Relaxed structures: P213 RuSi(100) on Fm-3m NaF(100)

1 cell of RuSi(100) on 2 of NaF(100), with [001] along [001]; the film is strained by −3.3% and −3.3% in the plane and +4.7% along its normal. The learned potential PET-MAD placed the film on the substrate, for up to three pairs of terminations. DFT then relaxed up to 6 Å on each side of the interface, with the rest of the substrate held and the rest of the film rigid, and the same atoms of each slab alone.

The interface (16 F, 16 Na, 20 Ru and 20 Si atoms), relaxed in r2SCAN+rVV10:
72
Lattice="3.2144 3.2144 0 -3.2144 3.2144 0 0 0 56" pbc="T T F"
F -3.212 3.213 7.353
F 0.002 3.213 7.353
Na -1.607 4.819 7.389
Na 1.608 4.819 7.389
F -1.6 1.611 9.669
Na -3.209 3.217 9.664
Na 0.006 3.217 9.664
F -1.6 4.825 9.669
F 0 0 11.958
Na -1.607 1.607 11.958
Na 1.607 1.607 11.958
F 0 3.214 11.958
Na 0 0 14.231
F -1.607 1.607 14.231
F 1.607 1.607 14.231
Na 0 3.214 14.231
F 0 0 16.504
Na -1.607 1.607 16.504
Na 1.607 1.607 16.504
F 0 3.214 16.504
Na -0.001 0.003 18.788
F 1.607 1.609 18.8
Na -0.004 3.212 18.788
F 1.602 4.821 18.77
Na 1.592 4.818 21.027
F -0.001 0.011 21.077
Na 1.611 1.615 21.101
F -0.01 3.207 21.077
F 1.574 4.818 23.204
Na 0.008 0.035 23.386
Na -0.043 3.177 23.391
F -1.59 4.833 23.545
Ru 1.882 1.999 25.81
Si 0.881 4.174 26.02
Si -2.896 3.521 26.628
Ru -0.737 2.577 26.927
Ru 1.678 3.498 28.242
Si -0.675 4.527 28.256
Si -0.06 1.92 29.14
Ru -2.257 2.761 29.337
Ru 1.784 1.924 30.62
Si 0.906 4.104 30.78
Si -2.903 3.516 31.557
Ru -0.724 2.642 31.769
Ru 1.681 3.448 33.054
Si -0.662 4.484 33.27
Si -0.062 1.864 34.016
Ru -2.242 2.742 34.229
Ru 1.783 1.931 35.515
Si 0.912 4.111 35.727
Si -2.903 3.516 36.478
Ru -0.724 2.642 36.691
Ru 1.681 3.448 37.975
Si -0.662 4.484 38.191
Si -0.062 1.864 38.937
Ru -2.242 2.742 39.15
Ru 1.783 1.931 40.436
Si 0.912 4.111 40.648
Si -2.903 3.516 41.399
Ru -0.724 2.642 41.612
Ru 1.681 3.448 42.896
Si -0.662 4.484 43.113
Si -0.063 1.869 43.857
Ru -2.247 2.754 44.06
Ru 1.796 1.926 45.352
Si 0.923 4.106 45.526
Ru -0.705 2.616 46.435
Si -2.893 3.51 46.375
Ru 1.582 3.474 47.771
Si -0.668 4.535 47.956
Si -0.016 1.858 48.696
Ru -2.198 2.902 48.74

The strained slab of P213 RuSi(100) alone (20 Ru and 20 Si atoms), relaxed in r2SCAN+rVV10:
40
Lattice="3.2144 3.2144 0 -3.2144 3.2144 0 0 0 35.84" pbc="T T F"
Ru 1.942 1.966 6.496
Si 0.894 4.127 6.565
Si 0.329 0.331 7.233
Ru -0.737 2.578 7.508
Ru 1.667 3.512 8.83
Si -0.662 4.537 8.851
Si -0.065 1.925 9.729
Ru -2.257 2.772 9.92
Ru 1.782 1.938 11.204
Si 0.905 4.12 11.372
Si 0.31 0.315 12.144
Ru -0.725 2.656 12.357
Ru 1.68 3.461 13.641
Si -0.663 4.498 13.857
Si -0.063 1.877 14.603
Ru -2.243 2.755 14.816
Ru 1.782 1.945 16.102
Si 0.911 4.125 16.315
Si 0.31 0.315 17.066
Ru -0.725 2.656 17.278
Ru 1.68 3.461 18.562
Si -0.663 4.498 18.779
Si -0.063 1.877 19.524
Ru -2.243 2.755 19.737
Ru 1.782 1.945 21.023
Si 0.911 4.125 21.236
Si 0.31 0.315 21.987
Ru -0.725 2.656 22.199
Ru 1.68 3.461 23.484
Si -0.663 4.498 23.7
Si -0.064 1.883 24.444
Ru -2.248 2.767 24.647
Ru 1.795 1.94 25.939
Si 0.922 4.12 26.113
Ru -0.706 2.629 27.023
Si -2.894 3.524 26.962
Ru 1.581 3.487 28.358
Si -0.669 4.548 28.543
Si -0.017 1.872 29.283
Ru -2.199 2.916 29.327
